Relaxed structures from a DFT study of the aqueous cleavage of the In-P bond of InCl2(H2O)-PH2 (a cluster model of InP) by H3PO4; 3 further explicit waters

They can include metastable forms and fragments. Learned potentials proposed many of the starting structures.

The reactants' complex (2 Cl, 13 H, 1 In, 8 O and 2 P atoms, singlet), relaxed in B3LYP-D4 in a continuum of water:
26
pbc="F F F"
O -1.942 0.347 -0.586
In -1.919 -1.009 1.151
Cl -4.071 -0.293 2.038
Cl -0.312 0.233 2.559
P -1.345 -3.326 0.403
O 2.406 -0.348 -2.931
P 1.467 -0.435 -1.651
O 1.898 0.654 -0.619
O 1.839 -1.79 -0.976
O 0.068 -0.307 -2.138
O 1.883 -1.935 1.582
O 0.895 2.986 -0.852
O -1.615 2.892 0.26
H -1.172 0.138 -1.194
H -1.859 1.301 -0.323
H -2.584 -3.86 0.854
H -0.665 -3.622 1.617
H 3.357 -0.451 -2.754
H 1.49 1.595 -0.72
H 1.82 -1.839 0.049
H 1.547 -2.796 1.878
H 1.261 -1.28 1.963
H 1.433 3.651 -0.395
H 0.006 3.022 -0.424
H -1.63 2.908 1.231
H -2.257 3.564 -0.019

The products' complex (2 Cl, 13 H, 1 In, 8 O and 2 P atoms, singlet), relaxed in B3LYP-D4 in a continuum of water:
26
pbc="F F F"
O 3.284 -0.097 0.468
In 1.775 1.421 1.255
Cl 2.913 3.397 0.359
Cl 2.671 1.491 3.544
P -3.846 -1.673 -1.644
O -0.791 1.398 -2.539
P -0.56 0.758 -1.094
O -1.613 1.315 -0.194
O -0.693 -0.821 -1.298
O 0.882 0.969 -0.676
O 0.588 -0.425 1.931
O 1.46 -2.101 0.01
O -0.203 2.4 1.796
H 2.791 -0.923 0.231
H 3.972 -0.365 1.1
H -4.655 -0.845 -2.462
H -4.345 -2.908 -2.129
H -0.165 1.103 -3.222
H -4.672 -1.611 -0.495
H -1.622 -1.144 -1.433
H 0.854 -1.201 1.373
H 0.773 -0.674 2.851
H 1.527 -3.068 0.002
H 0.736 -1.864 -0.606
H -0.867 2.098 1.111
H -0.194 3.371 1.759

An intermediate (2 Cl, 13 H, 1 In, 8 O and 2 P atoms, singlet), relaxed in B3LYP-D4 in a continuum of water:
26
pbc="F F F"
O 0.209 0.168 3.6
In -1.232 -0.924 -1.386
Cl -3.061 -1.593 0.106
Cl -0.574 -3.051 -2.448
P -1.303 1.201 -2.703
O 2.78 -0.72 -0.402
P 1.553 -0.159 0.368
O 2.005 -0.217 1.853
O 1.385 1.32 -0.098
O 0.284 -0.956 0.153
O -2.061 0.72 2.185
O -0.76 2.513 0.577
O 2.326 -1.556 -2.787
H -0.652 0.321 3.134
H 0.074 -0.624 4.144
H -2.041 0.61 -3.766
H -0.037 0.934 -3.292
H 2.609 -1.049 -1.359
H 1.267 -0.065 2.568
H -1.285 1.895 1.145
H -2.812 1.06 2.698
H -2.426 -0.009 1.643
H -1.29 2.63 -0.229
H 0.51 1.799 0.178
H 1.511 -2.099 -2.774
H 3.023 -2.151 -3.107

An intermediate (2 Cl, 13 H, 1 In, 8 O and 2 P atoms, singlet), relaxed in B3LYP-D4 in a continuum of water:
26
pbc="F F F"
O 0.815 -1.195 -0.016
In 0.081 0.395 -1.462
Cl -1.151 -1.393 -2.692
Cl -0.432 2.351 -2.901
P 2.377 -0.008 -2.778
O -0.462 1.481 2.031
P -1.686 0.91 1.374
O -2.1 -0.485 1.999
O -2.892 1.88 1.757
O -1.608 0.762 -0.138
O 1.503 -0.386 2.449
O -1.57 -2.515 0.369
O 1.263 1.764 -0.026
H 0.076 -1.809 0.202
H 1.148 -0.869 0.868
H 3.106 -1.179 -2.499
H 2.239 -0.077 -4.176
H 0.831 0.337 2.46
H -1.943 -1.273 1.4
H -3.759 1.606 1.411
H 2.36 0.062 2.51
H 3.36 0.989 -2.636
H -1.766 -3.434 0.611
H -1.854 -2.409 -0.559
H 0.72 1.825 0.806
H 1.341 2.671 -0.365
